Relaxed structures from a DFT study of C on N's site in AlN (P63mc)

They can include metastable forms and reference structures, such as a clean host or a free molecule. Learned potentials proposed many of the starting structures, and made any amorphous part.

A periodic cell (Al150CN149, charge +1, net moment 2 μB), relaxed in HSE06:
300
Lattice="15.5237 0 0 -7.7618 13.4439 0 0 0 14.9044" pbc="T T T"
Al -0.001 1.791 0.001
Al 3.104 1.796 0.001
Al 6.209 1.796 0.001
Al 9.314 1.791 0.001
Al 12.419 1.789 0
Al -1.552 4.475 0.003
Al 1.552 4.482 0
Al 4.656 4.483 -0.001
Al 7.761 4.481 0
Al 10.866 4.475 0.003
Al -3.105 7.167 0.006
Al 0.002 7.168 0.003
Al 3.104 7.171 0
Al 6.208 7.17 0
Al 9.311 7.168 0.004
Al -4.655 9.858 0.007
Al -1.554 9.858 0.007
Al 1.554 9.86 0.002
Al 4.657 9.859 0
Al 7.76 9.86 0.002
Al -6.213 12.55 0.004
Al 3.105 12.547 0
Al 6.208 12.547 0
Al -3.105 12.554 0.007
Al 0.003 12.55 0.004
N 0 1.791 1.897
N 3.104 1.794 1.898
N 6.209 1.794 1.897
N 9.314 1.792 1.897
N 12.419 1.79 1.897
N -1.553 4.479 1.898
N 1.552 4.482 1.897
N 4.657 4.483 1.896
N 7.761 4.482 1.897
N 10.866 4.478 1.898
N -3.105 7.171 1.907
N 0 7.17 1.899
N 3.104 7.171 1.897
N 6.209 7.171 1.897
N 9.313 7.17 1.9
N -4.655 9.858 1.908
N -1.555 9.858 1.907
N 1.552 9.859 1.898
N 4.657 9.858 1.897
N 7.762 9.859 1.899
N -6.21 12.548 1.899
N 0 12.548 1.899
N 3.105 12.546 1.897
N 6.209 12.546 1.897
N -3.105 12.55 1.902
Al 1.552 0.899 2.483
Al 4.657 0.902 2.484
Al 7.761 0.899 2.482
Al 10.866 0.895 2.482
Al 13.971 0.895 2.482
Al 0.001 3.583 2.482
Al 3.105 3.587 2.483
Al 6.208 3.587 2.483
Al 9.312 3.583 2.482
Al 12.419 3.581 2.482
Al -1.549 6.268 2.479
Al 1.554 6.273 2.484
Al 4.656 6.274 2.483
Al 7.759 6.273 2.484
Al 10.862 6.268 2.479
Al -3.105 8.961 2.491
Al 0.004 8.961 2.482
Al 3.106 8.962 2.483
Al 6.208 8.962 2.483
Al 9.31 8.961 2.482
Al -4.658 11.657 2.482
Al -1.551 11.657 2.481
Al 1.554 11.652 2.483
Al 4.657 11.651 2.483
Al 7.76 11.652 2.484
N 1.553 0.898 4.38
N 4.657 0.9 4.382
N 7.761 0.899 4.38
N 10.866 0.895 4.38
N 13.971 0.895 4.38
N 0.002 3.583 4.38
N 3.104 3.588 4.38
N 6.208 3.588 4.38
N 9.312 3.584 4.379
N 12.419 3.582 4.379
N -1.548 6.268 4.379
N 1.552 6.274 4.382
N 4.656 6.275 4.381
N 7.761 6.274 4.382
N 10.862 6.268 4.379
N -3.105 8.961 4.409
N 0.003 8.961 4.382
N 3.105 8.963 4.382
N 6.209 8.963 4.382
N 9.311 8.961 4.384
N -4.658 11.656 4.383
N -1.552 11.657 4.382
N 1.552 11.651 4.382
N 4.657 11.651 4.381
N 7.762 11.651 4.382
Al -3.105 7.145 4.94
Al -4.672 9.869 4.943
Al -1.537 9.87 4.942
Al -0.001 1.792 4.964
Al 3.104 1.797 4.965
Al 6.21 1.797 4.965
Al 9.315 1.792 4.964
Al 12.419 1.789 4.965
Al -1.551 4.472 4.963
Al 1.552 4.481 4.966
Al 4.656 4.483 4.966
Al 7.761 4.481 4.966
Al 10.864 4.472 4.963
Al 0.002 7.167 4.965
Al 3.105 7.17 4.966
Al 6.208 7.17 4.966
Al 9.311 7.166 4.965
Al 1.557 9.861 4.966
Al 4.657 9.859 4.965
Al 7.756 9.86 4.966
Al 3.106 12.548 4.966
Al 6.208 12.548 4.966
Al -6.215 12.554 4.964
Al -3.105 12.557 4.963
Al 0.005 12.554 4.963
N -0.002 1.791 6.862
N 3.103 1.797 6.864
N 6.21 1.797 6.864
N 9.316 1.791 6.861
N 12.419 1.787 6.863
N -1.554 4.473 6.861
N 1.55 4.484 6.865
N 4.656 4.484 6.864
N 7.763 4.483 6.864
N 10.866 4.473 6.86
N -3.106 7.149 6.854
N -0.005 7.172 6.867
N 3.102 7.171 6.865
N 6.21 7.171 6.865
N 9.317 7.171 6.867
N -4.663 9.868 6.866
N -1.544 9.871 6.862
N 1.55 9.86 6.867
N 4.657 9.859 6.865
N 7.764 9.859 6.867
N 3.105 12.546 6.864
N 6.21 12.546 6.865
N -6.211 12.551 6.863
N -3.105 12.555 6.864
N 0.003 12.552 6.862
Al -3.102 8.955 7.253
Al 1.551 0.903 7.447
Al 4.657 0.91 7.449
Al 7.763 0.904 7.447
Al 10.866 0.894 7.449
Al 13.971 0.894 7.449
Al 0.002 3.58 7.447
Al 3.104 3.59 7.449
Al 6.208 3.59 7.449
Al 9.311 3.58 7.447
Al 12.418 3.576 7.448
Al -1.543 6.256 7.448
Al 4.656 6.275 7.45
Al 10.855 6.254 7.447
Al 0.007 8.96 7.445
Al 3.106 8.962 7.447
Al 6.207 8.962 7.447
Al 9.307 8.958 7.445
Al -4.658 11.674 7.444
Al -1.55 11.676 7.444
Al 1.554 11.655 7.448
Al 4.657 11.651 7.449
Al 7.76 11.654 7.449
Al 1.553 6.274 7.451
Al 7.759 6.273 7.45
N 1.551 0.909 9.345
N 4.656 0.914 9.347
N 7.763 0.911 9.345
N 10.865 0.893 9.348
N 13.973 0.893 9.348
N 0.006 3.577 9.346
N 3.103 3.594 9.347
N 6.208 3.594 9.347
N 9.305 3.575 9.345
N 12.418 3.574 9.349
N -1.538 6.233 9.344
N 10.842 6.226 9.343
N 1.546 6.281 9.35
N 4.655 6.279 9.348
N 7.764 6.279 9.349
N -0.014 8.97 9.347
N 3.102 8.963 9.347
N 6.211 8.962 9.347
N 9.326 8.967 9.348
N 4.657 11.649 9.348
N -4.666 11.697 9.344
N -1.541 11.706 9.342
N 1.55 11.654 9.35
N 7.765 11.653 9.35
C -3.092 8.896 9.399
Al -0.002 1.792 9.936
Al 3.102 1.806 9.935
Al 6.211 1.806 9.935
Al 9.315 1.791 9.936
Al 12.419 1.782 9.936
Al -1.543 4.446 9.939
Al 10.853 4.443 9.939
Al 1.551 4.484 9.934
Al 4.656 4.487 9.935
Al 7.76 4.483 9.934
Al -0.009 7.164 9.94
Al 3.103 7.17 9.936
Al 6.208 7.169 9.936
Al 9.317 7.16 9.94
Al 1.565 9.866 9.938
Al 4.656 9.86 9.935
Al 7.747 9.864 9.938
Al 3.108 12.547 9.935
Al 6.206 12.547 9.936
Al -6.227 12.579 9.939
Al -3.104 12.581 9.94
Al 0.019 12.582 9.939
Al -3.114 7.012 9.959
Al -4.755 9.968 9.975
Al -1.462 9.975 9.97
N -0.001 1.79 11.833
N 3.103 1.796 11.833
N 6.21 1.796 11.833
N 9.314 1.79 11.834
N 12.419 1.787 11.833
N -1.552 4.474 11.835
N 1.549 4.483 11.832
N 4.656 4.484 11.832
N 7.763 4.482 11.832
N 10.865 4.473 11.836
N -3.107 7.15 11.845
N -0.006 7.171 11.835
N 3.102 7.172 11.832
N 6.21 7.171 11.833
N 9.318 7.169 11.835
N -4.655 9.866 11.837
N -1.554 9.869 11.838
N 1.548 9.859 11.832
N 4.657 9.858 11.832
N 7.766 9.858 11.832
N -6.208 12.549 11.834
N 3.104 12.545 11.832
N 6.211 12.545 11.832
N -3.105 12.555 11.835
N -0.001 12.551 11.835
Al 1.552 0.902 12.424
Al 4.657 0.909 12.423
Al 7.761 0.902 12.424
Al 10.866 0.894 12.421
Al 13.971 0.893 12.421
Al 0.003 3.581 12.423
Al 3.104 3.59 12.42
Al 6.208 3.589 12.42
Al 9.31 3.58 12.424
Al 12.418 3.577 12.424
Al -1.544 6.26 12.434
Al 1.553 6.273 12.42
Al 4.656 6.275 12.42
Al 7.758 6.272 12.421
Al 10.856 6.259 12.435
Al -3.103 8.951 12.418
Al 0.007 8.957 12.429
Al 3.106 8.962 12.421
Al 6.207 8.962 12.421
Al 9.306 8.954 12.43
Al -4.654 11.672 12.437
Al -1.554 11.672 12.437
Al 1.553 11.653 12.423
Al 4.657 11.651 12.421
Al 7.761 11.653 12.423
N 1.553 0.896 14.319
N 4.657 0.898 14.318
N 7.76 0.896 14.319
N 10.866 0.895 14.318
N 13.972 0.894 14.318
N 0 3.584 14.319
N 3.104 3.587 14.317
N 6.209 3.587 14.317
N 9.312 3.584 14.319
N 12.418 3.582 14.319
N -1.553 6.271 14.325
N 1.551 6.275 14.317
N 4.656 6.276 14.317
N 7.762 6.275 14.317
N 10.865 6.271 14.326
N -3.105 8.96 14.314
N -0.004 8.964 14.321
N 3.103 8.964 14.317
N 6.211 8.963 14.317
N 9.318 8.963 14.321
N -4.656 11.651 14.325
N -1.554 11.652 14.326
N 1.551 11.651 14.318
N 4.657 11.65 14.317
N 7.763 11.651 14.318

A periodic cell (Al150CN149, net moment 1 μB), relaxed in HSE06:
300
Lattice="15.5237 0 0 -7.7618 13.4439 0 0 0 14.9044" pbc="T T T"
Al -0.002 1.794 0.002
Al 3.104 1.794 0.001
Al 6.208 1.794 0
Al 9.313 1.793 0
Al 12.418 1.793 0
Al 1.551 4.483 -0.001
Al 4.656 4.482 0
Al 7.76 4.482 0
Al 10.865 4.481 -0.001
Al 3.103 7.17 -0.001
Al 6.207 7.17 0.001
Al 9.311 7.169 0.002
Al 4.655 9.86 0.002
Al 7.758 9.86 0.006
Al -0.001 12.549 -0.001
Al 3.104 12.548 0
Al 6.207 12.549 0.002
Al -6.213 12.551 0.006
Al -3.106 12.551 0.002
N 0 1.792 1.899
N 3.105 1.793 1.899
N 6.208 1.793 1.898
N 9.314 1.793 1.897
N 12.419 1.792 1.897
N -1.552 4.481 1.895
N 1.552 4.482 1.897
N 4.657 4.482 1.898
N 7.761 4.482 1.898
N 10.866 4.481 1.896
N -3.105 7.171 1.895
N 0 7.17 1.894
N 3.104 7.17 1.897
N 6.209 7.17 1.899
N 9.313 7.17 1.9
N -4.655 9.858 1.896
N -1.553 9.858 1.895
N 1.553 9.859 1.895
N 4.657 9.859 1.899
N 7.761 9.859 1.903
N -6.21 12.548 1.903
N -3.105 12.549 1.9
N 0 12.548 1.896
N 3.105 12.548 1.897
N 6.209 12.548 1.9
Al 1.553 0.897 2.486
Al 4.657 0.897 2.485
Al 7.761 0.897 2.482
Al 10.866 0.896 2.483
Al 13.971 0.896 2.484
Al 0 3.585 2.482
Al 3.105 3.585 2.484
Al 6.209 3.585 2.484
Al 9.313 3.585 2.482
Al 12.419 3.584 2.481
Al -1.551 6.273 2.478
Al 1.553 6.274 2.482
Al 4.657 6.274 2.484
Al 7.761 6.274 2.485
Al 10.866 6.273 2.48
Al -3.104 8.962 2.482
Al 0.001 8.962 2.478
Al 3.105 8.962 2.482
Al 6.209 8.962 2.486
Al 9.315 8.963 2.484
Al -4.657 11.65 2.483
Al -1.552 11.652 2.48
Al 1.553 11.652 2.481
Al 4.657 11.652 2.484
Al 7.761 11.652 2.487
N 1.554 0.895 4.383
N 4.657 0.895 4.383
N 7.762 0.897 4.379
N 10.867 0.896 4.38
N 13.972 0.895 4.381
N 0.002 3.583 4.38
N 3.105 3.584 4.382
N 6.209 3.585 4.382
N 9.313 3.584 4.379
N 12.42 3.583 4.378
N -1.548 6.27 4.376
N 1.554 6.273 4.38
N 4.658 6.274 4.382
N 7.763 6.274 4.383
N 10.866 6.271 4.379
N -3.1 8.96 4.388
N 0.005 8.961 4.376
N 3.108 8.962 4.38
N 6.212 8.962 4.383
N 9.319 8.963 4.385
N -4.655 11.647 4.385
N -1.551 11.653 4.379
N 1.554 11.652 4.378
N 4.658 11.651 4.382
N 7.763 11.651 4.384
Al 0.001 1.791 4.967
Al 3.105 1.792 4.969
Al 6.21 1.793 4.968
Al 9.315 1.792 4.965
Al 12.42 1.791 4.966
Al -1.551 4.477 4.964
Al 1.553 4.48 4.967
Al 4.657 4.481 4.968
Al 7.762 4.481 4.968
Al 10.867 4.477 4.964
Al -3.102 7.159 4.955
Al 0.002 7.169 4.965
Al 3.106 7.17 4.967
Al 6.21 7.17 4.969
Al 9.315 7.17 4.969
Al -4.654 9.857 4.969
Al -1.541 9.862 4.955
Al 1.557 9.86 4.964
Al 4.659 9.859 4.967
Al 7.764 9.859 4.97
Al -6.208 12.546 4.97
Al -3.104 12.547 4.969
Al 0.004 12.55 4.964
Al 3.106 12.548 4.966
Al 6.21 12.547 4.969
N 0.001 1.789 6.864
N 3.105 1.792 6.867
N 6.21 1.792 6.866
N 9.316 1.792 6.862
N 12.42 1.79 6.864
N -1.55 4.472 6.86
N 1.553 4.48 6.865
N 4.657 4.481 6.866
N 7.762 4.481 6.866
N 10.867 4.474 6.86
N -3.1 7.15 6.856
N 0.001 7.169 6.864
N 3.106 7.17 6.865
N 6.21 7.17 6.867
N 9.316 7.171 6.868
N -4.642 9.85 6.884
N -1.533 9.865 6.856
N 1.561 9.862 6.86
N 4.661 9.86 6.864
N 7.766 9.859 6.867
N -6.207 12.544 6.867
N -3.104 12.546 6.868
N 3.108 12.548 6.864
N 6.211 12.547 6.866
N 0.006 12.551 6.86
Al 12.419 3.581 7.45
Al 10.861 6.262 7.45
Al -3.07 8.942 7.391
Al -1.546 11.662 7.45
Al 1.556 11.653 7.45
Al 1.553 0.895 7.453
Al 4.657 0.897 7.455
Al 7.764 0.899 7.45
Al 10.867 0.896 7.451
Al 13.972 0.895 7.452
Al 0.002 3.58 7.45
Al 3.105 3.585 7.453
Al 6.209 3.585 7.453
Al 9.313 3.582 7.45
Al -1.543 6.26 7.451
Al 1.554 6.273 7.453
Al 4.657 6.274 7.453
Al 7.761 6.273 7.455
Al 0.016 8.962 7.451
Al 3.11 8.963 7.45
Al 6.211 8.963 7.453
Al 9.314 8.96 7.467
Al -4.655 11.653 7.467
Al 4.659 11.651 7.452
Al 7.762 11.651 7.455
N 1.547 0.906 9.35
N 7.765 0.907 9.348
N 10.866 0.896 9.349
N 0.003 3.578 9.348
N 9.306 3.576 9.348
N 12.417 3.577 9.349
N -1.541 6.24 9.344
N 10.839 6.233 9.342
N 1.551 6.275 9.35
N 0.034 8.969 9.344
N 3.112 8.963 9.348
N 6.199 8.963 9.35
N -1.531 11.696 9.342
N 1.558 11.657 9.349
N 4.655 0.901 9.352
N 13.97 0.896 9.35
N 3.104 3.587 9.35
N 6.207 3.587 9.35
N 4.655 6.274 9.35
N 7.757 6.274 9.352
C -3.125 8.973 9.429
N 9.275 8.968 9.358
N -4.682 11.683 9.358
N 4.656 11.652 9.35
N 7.754 11.656 9.354
Al -0.002 1.793 9.938
Al 3.102 1.795 9.937
Al 6.208 1.795 9.935
Al 9.314 1.792 9.937
Al 12.418 1.789 9.937
Al -1.548 4.463 9.937
Al 1.551 4.482 9.935
Al 4.655 4.482 9.936
Al 7.76 4.481 9.935
Al 10.856 4.459 9.937
Al -3.122 7.093 9.915
Al -0.007 7.174 9.931
Al 3.103 7.171 9.935
Al 6.206 7.171 9.937
Al 9.312 7.173 9.937
Al -1.495 9.912 9.915
Al 1.57 9.864 9.937
Al 4.655 9.861 9.938
Al 7.739 9.863 9.943
Al -3.108 12.549 9.936
Al -6.225 12.565 9.943
Al 0.014 12.568 9.937
Al 3.107 12.55 9.937
Al 6.205 12.55 9.939
Al -4.725 9.898 9.974
N -0.004 1.795 11.836
N 3.102 1.795 11.836
N 6.208 1.794 11.834
N 9.313 1.793 11.836
N 12.417 1.792 11.835
N -1.554 4.478 11.835
N 1.55 4.482 11.834
N 4.655 4.482 11.834
N 7.76 4.482 11.834
N 10.863 4.477 11.835
N -3.109 7.161 11.827
N -0.003 7.172 11.83
N 3.103 7.172 11.834
N 6.206 7.172 11.836
N 9.31 7.172 11.836
N -1.547 9.867 11.827
N 1.554 9.862 11.835
N 4.653 9.861 11.836
N 7.75 9.863 11.841
N -3.109 12.55 11.836
N 3.104 12.549 11.835
N 6.205 12.55 11.837
N -6.219 12.556 11.841
N 0.001 12.552 11.835
N -4.686 9.876 11.87
Al 1.548 0.902 12.425
Al 4.655 0.899 12.42
Al 7.761 0.899 12.422
Al 10.865 0.897 12.421
Al 13.969 0.898 12.422
Al -0.001 3.586 12.422
Al 3.103 3.587 12.42
Al 6.207 3.586 12.42
Al 9.311 3.584 12.422
Al 12.417 3.584 12.421
Al -1.553 6.273 12.415
Al 1.55 6.275 12.416
Al 4.655 6.275 12.42
Al 7.758 6.274 12.42
Al 10.859 6.272 12.419
Al -3.114 8.968 12.39
Al 0 8.963 12.415
Al 3.103 8.963 12.422
Al 6.203 8.963 12.425
Al 9.298 8.963 12.433
Al -4.666 11.665 12.433
Al -1.555 11.659 12.419
Al 1.552 11.654 12.421
Al 4.655 11.653 12.422
Al 7.757 11.654 12.426
N 1.551 0.899 14.322
N 4.656 0.898 14.319
N 7.76 0.898 14.32
N 10.865 0.897 14.319
N 13.97 0.897 14.32
N -0.001 3.586 14.319
N 3.103 3.586 14.318
N 6.208 3.586 14.318
N 9.312 3.585 14.32
N 12.417 3.585 14.319
N -1.554 6.274 14.315
N 1.551 6.275 14.315
N 4.655 6.274 14.318
N 7.759 6.274 14.319
N 10.864 6.274 14.318
N -3.106 8.963 14.302
N -0.002 8.964 14.314
N 3.103 8.963 14.319
N 6.206 8.963 14.322
N 9.307 8.961 14.328
N -4.66 11.658 14.328
N -1.554 11.653 14.318
N 1.551 11.653 14.318
N 4.656 11.652 14.32
N 7.76 11.653 14.324
Al -1.554 4.482 14.902
Al -3.106 7.174 14.897
Al -0.001 7.171 14.899
Al -4.658 9.859 14.897
Al -1.557 9.858 14.897
Al 1.551 9.86 14.902

A periodic cell (Al150CN149, charge -1), relaxed in HSE06:
300
Lattice="15.5237 0 0 -7.7618 13.4439 0 0 0 14.9044" pbc="T T T"
Al 0 1.793 0.003
Al 3.105 1.797 0
Al 6.208 1.797 0
Al 9.312 1.793 0.003
Al 12.418 1.792 0.003
Al -1.552 4.481 0.003
Al 1.556 4.484 -0.001
Al 7.756 4.484 -0.001
Al 10.864 4.481 0.003
Al -3.106 7.169 0.002
Al 0.003 7.168 0
Al 9.309 7.168 0
Al -4.659 9.858 0.002
Al -1.552 9.858 0.002
Al 1.555 9.856 0
Al 4.656 9.853 -0.001
Al 7.758 9.856 0
Al -6.211 12.548 0.002
Al -3.106 12.549 0.002
Al 0 12.548 0.002
Al 3.104 12.546 0.003
Al 6.208 12.546 0.003
N -0.001 1.793 1.9
N 3.103 1.79 1.895
N 6.209 1.79 1.895
N 9.313 1.793 1.9
N 12.418 1.792 1.9
N -1.553 4.481 1.9
N 1.554 4.483 1.897
N 4.656 4.467 1.864
N 7.759 4.483 1.897
N 10.865 4.481 1.9
N -3.106 7.17 1.898
N -0.003 7.17 1.895
N 3.091 7.177 1.864
N 6.221 7.177 1.864
N 9.316 7.17 1.895
N -4.657 9.859 1.898
N -1.554 9.859 1.898
N 1.55 9.86 1.895
N 4.656 9.856 1.897
N 7.762 9.86 1.895
N -6.21 12.547 1.898
N -3.106 12.547 1.898
N -0.001 12.547 1.898
N 3.104 12.547 1.9
N 6.208 12.547 1.9
Al 1.554 0.897 2.486
Al 4.656 0.899 2.485
Al 7.759 0.897 2.486
Al 10.865 0.896 2.487
Al 13.971 0.896 2.487
Al 0.005 3.588 2.488
Al 3.114 3.591 2.491
Al 6.198 3.591 2.491
Al 9.307 3.588 2.488
Al 12.418 3.586 2.487
Al -1.551 6.275 2.486
Al 1.562 6.28 2.491
Al 4.656 6.274 2.507
Al 7.751 6.28 2.491
Al 10.864 6.275 2.486
Al -3.106 8.962 2.485
Al 0.001 8.961 2.485
Al 3.104 8.95 2.491
Al 6.209 8.95 2.491
Al 9.311 8.961 2.485
Al 1.551 11.649 2.486
Al 4.656 11.644 2.488
Al 7.761 11.649 2.486
Al -4.658 11.651 2.485
Al -1.553 11.651 2.485
N 1.548 0.888 4.383
N 4.656 0.886 4.384
N 7.765 0.888 4.383
N 10.866 0.896 4.384
N 13.97 0.896 4.384
N -0.001 3.585 4.385
N 3.092 3.55 4.384
N 6.221 3.55 4.384
N 9.313 3.585 4.385
N 12.418 3.584 4.384
N -1.562 6.274 4.383
N 1.515 6.28 4.384
C 4.656 6.274 4.414
N 7.797 6.28 4.384
N 10.875 6.274 4.383
N -3.106 8.963 4.384
N -0.009 8.967 4.384
N 3.08 8.99 4.384
N 6.233 8.99 4.384
N 9.322 8.967 4.384
N -4.657 11.651 4.384
N -1.554 11.651 4.384
N 1.546 11.658 4.383
N 4.656 11.651 4.385
N 7.766 11.658 4.383
Al 0.002 1.794 4.967
Al 3.101 1.783 4.97
Al 6.212 1.783 4.97
Al 9.311 1.794 4.967
Al 12.418 1.792 4.968
Al -1.551 4.482 4.967
Al 1.565 4.489 4.964
Al 4.656 4.474 4.976
Al 7.747 4.489 4.964
Al 10.863 4.482 4.967
Al -3.106 7.171 4.97
Al -0.011 7.172 4.97
Al 3.098 7.173 4.976
Al 6.214 7.173 4.976
Al 9.323 7.172 4.97
Al 4.656 9.843 4.964
Al -4.656 9.86 4.97
Al -1.555 9.86 4.97
Al 1.545 9.866 4.97
Al 7.768 9.866 4.97
Al -6.21 12.547 4.97
Al -3.106 12.545 4.97
Al -0.001 12.547 4.97
Al 3.104 12.545 4.967
Al 6.209 12.545 4.967
N -0.001 1.791 6.867
N 3.101 1.781 6.871
N 6.212 1.781 6.871
N 9.314 1.791 6.867
N 12.418 1.792 6.868
N 4.656 4.444 6.898
N -1.555 4.481 6.867
N 1.551 4.481 6.868
N 7.762 4.481 6.868
N 10.867 4.481 6.867
N -3.106 7.171 6.869
N -0.012 7.173 6.871
N 3.072 7.188 6.898
N 6.241 7.188 6.898
N 9.325 7.173 6.871
N -4.655 9.86 6.869
N -1.556 9.86 6.869
N 1.543 9.867 6.871
N 4.656 9.859 6.868
N 7.769 9.867 6.871
N -6.209 12.547 6.869
N -3.106 12.544 6.869
N -0.002 12.547 6.869
N 3.103 12.549 6.867
N 6.209 12.549 6.867
Al 0.001 3.586 7.448
Al 9.311 3.586 7.448
Al 4.656 6.274 7.378
Al 4.656 11.649 7.448
Al 1.55 0.894 7.454
Al 4.656 0.895 7.453
Al 7.762 0.894 7.454
Al 10.866 0.896 7.452
Al 13.971 0.896 7.452
Al 3.102 3.578 7.455
Al 6.21 3.578 7.455
Al 12.418 3.585 7.452
Al -1.556 6.274 7.454
Al 1.545 6.276 7.455
Al 7.768 6.276 7.455
Al 10.868 6.274 7.454
Al -3.106 8.962 7.454
Al -0.002 8.963 7.453
Al 3.099 8.967 7.455
Al 6.214 8.967 7.455
Al 9.315 8.963 7.453
Al -4.658 11.651 7.454
Al -1.553 11.651 7.454
Al 1.55 11.653 7.454
Al 7.762 11.653 7.454
N -0.005 3.583 9.349
N 9.317 3.583 9.349
N 4.656 6.274 9.32
N 4.656 11.656 9.349
N 1.549 0.894 9.353
N 4.656 0.894 9.352
N 7.763 0.894 9.353
N 10.866 0.896 9.351
N 13.97 0.896 9.351
N 3.096 3.579 9.355
N 6.216 3.579 9.355
N 12.418 3.584 9.351
N -1.556 6.273 9.353
N 1.542 6.27 9.355
N 7.77 6.27 9.355
N 10.869 6.273 9.353
N -3.106 8.962 9.353
N -0.003 8.964 9.352
N 3.102 8.972 9.355
N 6.21 8.972 9.355
N 9.315 8.964 9.352
N -4.658 11.651 9.353
N -1.553 11.651 9.353
N 1.551 11.654 9.353
N 7.762 11.654 9.353
Al -0.002 1.793 9.936
Al 3.103 1.791 9.936
Al 6.209 1.791 9.936
Al 9.314 1.793 9.936
Al 12.418 1.792 9.937
Al -1.553 4.48 9.936
Al 1.549 4.48 9.934
Al 4.656 4.486 9.911
Al 7.764 4.479 9.934
Al 10.866 4.48 9.936
Al -3.106 7.169 9.939
Al -0.002 7.17 9.936
Al 3.108 7.167 9.911
Al 6.204 7.167 9.911
Al 9.315 7.17 9.936
Al -4.658 9.859 9.938
Al -1.553 9.859 9.938
Al 1.551 9.86 9.936
Al 4.656 9.862 9.934
Al 7.762 9.86 9.936
Al -6.211 12.548 9.939
Al -3.106 12.547 9.938
Al 0 12.548 9.939
Al 3.104 12.548 9.936
Al 6.208 12.548 9.936
N -0.002 1.792 11.835
N 3.104 1.789 11.833
N 6.209 1.789 11.833
N 9.314 1.792 11.835
N 12.418 1.792 11.836
N -1.554 4.48 11.835
N 1.548 4.479 11.83
N 4.656 4.48 11.817
N 7.764 4.479 11.83
N 10.866 4.48 11.835
N -3.106 7.17 11.836
N -0.004 7.171 11.833
N 3.103 7.17 11.817
N 6.209 7.17 11.817
N 9.317 7.171 11.833
N -4.657 9.859 11.836
N -1.554 9.859 11.836
N 1.549 9.861 11.833
N 4.656 9.863 11.83
N 7.764 9.861 11.833
N -6.21 12.547 11.836
N -3.106 12.546 11.836
N -0.001 12.547 11.836
N 3.104 12.548 11.835
N 6.208 12.548 11.835
Al 1.552 0.897 12.422
Al 4.656 0.896 12.421
Al 7.761 0.897 12.422
Al 10.866 0.896 12.423
Al 13.971 0.896 12.423
Al 0 3.585 12.422
Al 3.105 3.586 12.409
Al 6.208 3.586 12.409
Al 9.312 3.585 12.422
Al 12.418 3.585 12.423
Al -1.553 6.274 12.422
Al 1.553 6.274 12.409
Al 4.656 6.274 12.402
Al 7.759 6.274 12.409
Al 10.865 6.274 12.422
Al -3.106 8.962 12.422
Al -0.001 8.962 12.421
Al 3.105 8.961 12.409
Al 6.208 8.961 12.409
Al 9.313 8.962 12.421
Al 4.656 11.65 12.422
Al -4.658 11.651 12.422
Al -1.553 11.651 12.422
Al 1.552 11.651 12.422
Al 7.761 11.651 12.422
N 1.551 0.896 14.318
N 4.656 0.896 14.317
N 7.762 0.896 14.318
N 10.866 0.896 14.32
N 13.97 0.896 14.32
N -0.001 3.585 14.319
N 3.101 3.583 14.304
N 6.211 3.583 14.304
N 9.314 3.585 14.319
N 12.418 3.585 14.32
N -1.554 6.273 14.318
N 1.549 6.272 14.304
N 4.656 6.274 14.295
N 7.764 6.272 14.304
N 10.866 6.273 14.318
N -3.106 8.963 14.319
N -0.001 8.963 14.317
N 3.104 8.966 14.304
N 6.209 8.966 14.304
N 9.314 8.963 14.317
N -4.658 11.651 14.319
N -1.553 11.651 14.319
N 1.552 11.652 14.318
N 4.656 11.651 14.319
N 7.761 11.652 14.318
Al 4.656 4.482 14.892
Al 3.104 7.17 14.892
Al 6.208 7.17 14.892
